Relaxed surfaces of RuAl (Pm-3m)

Miller indices refer to the conventional cell with roughly a = 3.0 Å. A slab's termination, or an adsorbate's site, needn't be the most stable one. Unless it was free, the lattice is the bulk crystal's, which may come from another functional.

A (110) slab (5 Al and 5 Ru atoms), relaxed in r2SCAN:
10
Lattice="2.9823 0 0 0 4.2176 0 0 0 22.8553" pbc="T T F"
Ru 0 0 7.226
Al 1.491 2.109 7.247
Al 1.491 0 9.318
Ru 0 2.109 9.338
Ru 0 0 11.428
Al 1.491 2.109 11.428
Al 1.491 0 13.537
Ru 0 2.109 13.518
Ru 0 0 15.63
Al 1.491 2.109 15.608

A (110) slab with C added as an adsorbate (20 Al, 1 C and 20 Ru atoms), relaxed in r2SCAN with the first 24 atoms held:
41
Lattice="5.9646 4.2176 0 -5.9646 4.2176 0 0 0 22.8553" pbc="T T F"
Ru 0 0 5.976
Al -1.491 2.109 5.997
Al 1.491 2.109 5.997
Ru -2.982 4.218 5.976
Ru 0 4.218 5.976
Ru 2.982 4.218 5.976
Al -1.491 6.326 5.997
Al 1.491 6.326 5.997
Ru -2.982 2.109 8.088
Ru 0 2.109 8.088
Ru 2.982 2.109 8.088
Al -4.473 4.218 8.068
Al -1.491 4.218 8.068
Al 1.491 4.218 8.068
Al 4.473 4.218 8.068
Ru 0 6.326 8.088
Ru 0 0 10.178
Al -1.491 2.109 10.178
Al 1.491 2.109 10.178
Ru -2.982 4.218 10.178
Ru 0 4.218 10.178
Ru 2.982 4.218 10.178
Al -1.491 6.326 10.178
Al 1.491 6.326 10.178
Al -1.447 4.217 12.25
Al 4.429 4.217 12.249
Ru -2.988 2.127 12.285
Ru 0.006 2.089 12.285
Al -4.473 4.217 12.27
Al 1.491 4.217 12.314
Ru -2.988 6.307 12.285
Ru 0.006 6.345 12.285
Al -1.491 2.109 14.378
Al 1.492 2.162 14.375
Ru -5.963 4.218 14.431
Ru -2.984 4.217 14.431
Ru -0.032 4.217 14.394
Ru 3.014 4.217 14.394
Al -1.491 6.326 14.378
Al 1.491 6.272 14.376
C -4.473 4.214 15.507

A (110) slab with O added as an adsorbate (20 Al, 1 O and 20 Ru atoms), relaxed in r2SCAN with the first 24 atoms held:
41
Lattice="5.9646 4.2176 0 -5.9646 4.2176 0 0 0 22.8553" pbc="T T F"
Ru 0 0 5.976
Al -1.491 2.109 5.997
Al 1.491 2.109 5.997
Ru -2.982 4.218 5.976
Ru 0 4.218 5.976
Ru 2.982 4.218 5.976
Al -1.491 6.326 5.997
Al 1.491 6.326 5.997
Ru -2.982 2.109 8.088
Ru 0 2.109 8.088
Ru 2.982 2.109 8.088
Al -4.473 4.218 8.068
Al -1.491 4.218 8.068
Al 1.491 4.218 8.068
Al 4.473 4.218 8.068
Ru 0 6.326 8.088
Ru 0 0 10.178
Al -1.491 2.109 10.178
Al 1.491 2.109 10.178
Ru -2.982 4.218 10.178
Ru 0 4.218 10.178
Ru 2.982 4.218 10.178
Al -1.491 6.326 10.178
Al 1.491 6.326 10.178
Ru -2.993 2.131 12.263
Ru 0.009 2.103 12.292
Ru 2.974 2.103 12.292
Al -4.473 4.232 12.269
Al -1.483 4.23 12.264
Al 1.491 4.214 12.307
Al 4.466 4.23 12.264
Ru 0.011 6.348 12.263
Al -1.5 2.134 14.336
Al 1.491 6.23 14.333
Al -1.482 6.351 14.336
Al 1.491 2.316 14.411
Ru -3.008 4.195 14.414
Ru -0.088 4.252 14.375
Ru 3.071 4.252 14.375
Ru 0.026 8.412 14.414
O -4.473 5.07 15.462

A (110) slab with O added as an adsorbate (20 Al, 1 O and 20 Ru atoms), relaxed in r2SCAN with the first 24 atoms held:
41
Lattice="5.9646 4.2176 0 -5.9646 4.2176 0 0 0 22.8553" pbc="T T F"
Ru 0 0 5.976
Al -1.491 2.109 5.997
Al 1.491 2.109 5.997
Ru -2.982 4.218 5.976
Ru 0 4.218 5.976
Ru 2.982 4.218 5.976
Al -1.491 6.326 5.997
Al 1.491 6.326 5.997
Ru -2.982 2.109 8.088
Ru 0 2.109 8.088
Ru 2.982 2.109 8.088
Al -4.473 4.218 8.068
Al -1.491 4.218 8.068
Al 1.491 4.218 8.068
Al 4.473 4.218 8.068
Ru 0 6.326 8.088
Ru 0 0 10.178
Al -1.491 2.109 10.178
Al 1.491 2.109 10.178
Ru -2.982 4.218 10.178
Ru 0 4.218 10.178
Ru 2.982 4.218 10.178
Al -1.491 6.326 10.178
Al 1.491 6.326 10.178
Ru 0.015 2.105 12.285
Al -4.467 4.203 12.273
Al -1.497 4.203 12.273
Al 1.498 4.225 12.273
Al 4.467 4.225 12.273
Ru -2.982 6.323 12.29
Ru -0.015 6.323 12.285
Ru 2.982 6.323 12.272
Al -1.528 2.104 14.339
Ru 0 4.213 14.345
Al 1.528 6.321 14.339
Ru 0 8.43 14.345
Ru -2.982 4.24 14.352
Ru 2.982 4.185 14.352
Al 1.422 2.104 14.479
Al -1.422 6.322 14.479
O -2.982 6.322 15.424
